Relaxed surfaces of Ta19O20 (Cmmm)

Miller indices refer to the conventional cell with roughly a = 4.2 Å, b = 55.2 Å, c = 4.2 Å. A slab's termination, or an adsorbate's site, needn't be the most stable one. Unless it was free, the lattice is the bulk crystal's, which may come from another functional.

A (130) slab (60 O and 57 Ta atoms), relaxed in r2SCAN with the first 44 atoms held:
117
Lattice="4.176 0 0 0 28.1941 0 0 0 27.1061" pbc="T T F"
O 2.088 14.047 11.448
Ta 0 14.3 11.39
O 0 22.985 11.554
O 2.088 3.389 11.738
Ta 0 3.501 11.712
O 0 12.185 11.876
Ta 0 20.915 12.03
O 2.088 20.797 12.057
O 0 1.415 12.192
O 2.088 10.227 12.326
Ta 0 10.109 12.354
O 0 18.84 12.507
O 2.088 27.636 12.645
Ta 0 27.524 12.671
O 0 8.039 12.829
O 2.088 16.977 12.935
Ta 0 16.724 12.993
O 0 25.457 13.146
Ta 0 5.851 13.332
O 2.088 5.941 13.312
Ta 2.088 14.701 13.458
Ta 0 23.269 13.649
O 2.088 23.358 13.629
Ta 2.088 3.962 13.767
Ta 0 12.695 13.919
O 2.088 12.66 13.928
Ta 2.088 21.38 14.083
Ta 0 1.887 14.244
O 2.088 1.887 14.244
Ta 2.088 10.588 14.404
Ta 0 19.273 14.568
O 2.088 19.308 14.56
Ta 2.088 28.006 14.721
Ta 0 8.699 14.838
O 2.088 8.61 14.859
Ta 2.088 17.267 15.029
O 2.088 26.027 15.176
Ta 0 26.117 15.155
O 0 6.511 15.341
Ta 0 15.243 15.494
O 2.088 14.991 15.552
O 0 23.928 15.658
O 2.088 4.332 15.842
Ta 0 4.444 15.816
O 0 21.832 7.529
O 2.088 2.406 7.58
Ta 0 2.293 7.78
O 0 10.975 7.976
O 2.088 19.846 7.971
O 0 0.351 8.082
Ta 0 19.969 8.055
O 2.088 9.067 8.277
Ta 0 9.026 8.396
O 0 17.848 8.424
O 2.088 26.586 8.576
O 2.088 15.78 8.746
Ta 0 26.526 8.728
O 0 7.036 8.768
Ta 0 15.914 9.028
O 0 24.538 9.111
O 2.088 5.051 9.195
Ta 0 5.001 9.279
Ta 2.088 13.76 9.438
Ta 0 22.365 9.389
O 2.088 22.428 9.535
Ta 2.088 3.03 9.553
Ta 0 11.733 9.696
O 2.088 11.706 9.749
Ta 2.088 20.43 9.919
Ta 0 0.926 10.081
O 2.088 0.965 10.22
Ta 2.088 9.59 10.256
Ta 0 18.317 10.43
O 2.088 18.365 10.523
Ta 2.088 27.029 10.572
O 2.088 7.642 10.839
Ta 0 7.716 10.761
Ta 2.088 16.318 10.901
Ta 0 25.12 11.051
O 0 5.555 11.236
O 2.088 25.088 11.16
O 0 13.146 15.992
O 2.088 21.75 16.162
Ta 0 21.889 16.178
O 0 2.352 16.314
O 2.088 11.19 16.407
Ta 0 11.088 16.497
O 0 19.819 16.633
O 2.088 0.406 16.737
Ta 0 0.303 16.854
O 0 8.972 16.946
O 2.088 17.964 17.06
Ta 0 17.714 17.197
O 0 26.39 17.246
O 2.088 6.794 17.495
Ta 0 6.754 17.55
Ta 2.088 15.667 17.628
Ta 2.088 4.805 17.789
Ta 0 24.199 17.777
O 2.088 24.326 17.873
Ta 0 13.702 18.024
O 2.088 13.631 18.108
Ta 2.088 22.32 18.106
Ta 0 2.814 18.298
Ta 2.088 11.577 18.381
Ta 0 20.297 18.612
Ta 2.088 0.755 18.732
O 2.088 2.878 18.672
Ta 0 9.647 18.855
O 2.088 20.429 19
Ta 2.088 18.339 19.087
Ta 0 26.974 19.136
O 0 7.671 19.202
O 2.088 9.75 19.277
Ta 0 16.271 19.465
O 2.088 27.082 19.568
O 2.088 16.325 19.782

A (131) slab (80 O and 76 Ta atoms), relaxed in r2SCAN with the first 63 atoms held:
156
Lattice="5.9306 0 0 1.4455 27.835 0 0 0 26.5123" pbc="T T F"
O 5.931 22.918 11.16
O 2.965 23.018 11.176
Ta 1.495 14.314 11.269
Ta 4.46 14.386 11.281
O 2.99 5.758 11.386
O 5.955 5.858 11.402
Ta 2.965 25.022 11.5
Ta 5.931 25.012 11.499
O 1.495 16.457 11.616
O 4.46 16.453 11.615
Ta 2.99 7.854 11.725
Ta 5.955 7.862 11.726
O 2.965 27.124 11.841
O 5.931 27.124 11.841
Ta 1.495 18.559 11.956
Ta 4.46 18.552 11.955
O 2.99 9.957 12.066
O 5.955 9.96 12.066
Ta 1.52 1.391 12.181
Ta 4.485 1.402 12.183
O 4.46 20.556 12.279
O 1.495 20.655 12.295
Ta 5.955 12.028 12.401
Ta 2.99 12.099 12.412
O 1.52 3.395 12.505
O 4.485 3.496 12.522
Ta 1.495 22.872 12.654
O 5.955 14.333 12.774
Ta 4.485 5.711 12.88
O 4.46 24.888 12.981
Ta 2.99 16.181 13.073
O 1.52 7.737 13.208
Ta 1.495 26.887 13.304
O 5.955 18.202 13.4
Ta 4.485 9.759 13.535
O 3.015 1.051 13.628
Ta 2.99 20.229 13.728
O 1.52 11.607 13.834
Ta 5.98 3.068 13.954
O 2.99 22.444 14.087
O 5.955 22.544 14.103
Ta 4.485 13.84 14.196
Ta 1.52 13.912 14.208
O 5.98 5.284 14.313
O 3.015 5.384 14.329
Ta 2.99 24.538 14.426
Ta 5.955 24.549 14.427
O 1.52 15.979 14.542
O 4.485 15.983 14.543
Ta 3.015 7.388 14.653
Ta 5.98 7.38 14.652
O 2.99 26.651 14.768
O 5.955 26.651 14.768
Ta 1.52 18.078 14.882
Ta 4.485 18.086 14.883
O 3.015 9.487 14.993
O 5.98 9.483 14.993
Ta 1.545 0.928 15.11
Ta 4.51 0.917 15.108
O 1.52 20.082 15.206
O 4.485 20.182 15.222
Ta 3.015 11.554 15.328
Ta 5.98 11.626 15.339
Ta 1.472 27.596 7.597
O 5.933 19.151 7.697
Ta 4.46 10.479 7.806
O 2.975 1.967 7.898
O 1.535 12.753 8.037
O 2.978 23.553 8.089
O 5.968 6.437 8.32
O 5.831 23.558 8.301
Ta 1.411 14.807 8.375
Ta 4.537 14.994 8.447
Ta 2.833 21.617 8.401
O 2.879 6.425 8.507
Ta 5.821 4.5 8.623
Ta 5.888 25.424 8.573
Ta 3.006 25.491 8.608
O 1.484 16.896 8.66
O 4.483 16.945 8.699
Ta 2.968 8.286 8.788
Ta 5.982 8.37 8.843
Ta 1.427 18.879 8.962
Ta 4.516 18.964 8.995
O 2.907 27.602 8.987
O 5.988 27.591 8.981
O 3.007 10.489 9.133
O 5.949 10.491 9.128
Ta 4.431 1.84 9.157
Ta 1.508 1.862 9.186
O 4.473 21.082 9.341
Ta 3.004 12.594 9.4
Ta 5.939 12.63 9.404
O 1.427 21.036 9.44
O 1.53 3.948 9.57
O 4.394 3.918 9.664
O 2.971 14.822 9.837
Ta 4.438 23.297 9.757
Ta 1.508 6.16 9.987
Ta 5.979 16.659 10.142
O 1.482 25.35 10.075
O 4.471 8.218 10.3
Ta 4.451 27.341 10.369
O 2.971 18.689 10.477
Ta 1.516 10.215 10.576
O 5.949 1.556 10.702
O 4.484 12.093 10.906
Ta 5.901 20.658 10.854
Ta 2.958 3.512 11.096
O 4.509 2.934 15.349
O 1.539 3.04 15.426
Ta 4.521 22.443 15.535
O 2.989 13.849 15.703
Ta 1.579 5.275 15.754
O 1.523 24.397 15.906
Ta 5.96 15.726 16.034
O 4.506 7.244 16.132
O 3.005 17.728 16.309
Ta 4.47 26.425 16.26
O 0.064 0.581 16.523
Ta 1.498 9.274 16.467
Ta 5.971 19.793 16.62
Ta 3.031 2.606 16.843
O 4.509 11.122 16.775
O 3.066 22.053 16.944
O 5.954 22.03 17.05
O 6.062 4.888 17.175
Ta 1.535 13.31 17.208
Ta 4.471 13.351 17.206
O 3.012 4.833 17.264
Ta 3.078 24.204 17.422
Ta 5.911 24.181 17.404
O 1.528 15.459 17.482
O 4.47 15.456 17.479
Ta 2.964 6.963 17.613
Ta 6.051 7.049 17.646
O 2.994 26.193 17.698
O 5.954 26.206 17.689
Ta 1.493 17.586 17.764
Ta 4.512 17.666 17.818
Ta 1.568 0.449 17.933
Ta 4.51 0.401 17.926
O 2.995 8.988 17.906
O 5.994 9.035 17.95
Ta 1.651 21.477 17.979
O 4.599 19.526 18.099
Ta 4.654 4.282 18.199
Ta 2.939 10.941 18.156
Ta 6.067 11.122 18.233
O 1.665 2.327 18.29
O 1.513 19.539 18.27
O 4.485 2.365 18.525
O 5.937 13.179 18.57
O 4.497 23.958 18.701
Ta 3.014 15.474 18.803
O 1.55 6.78 18.909
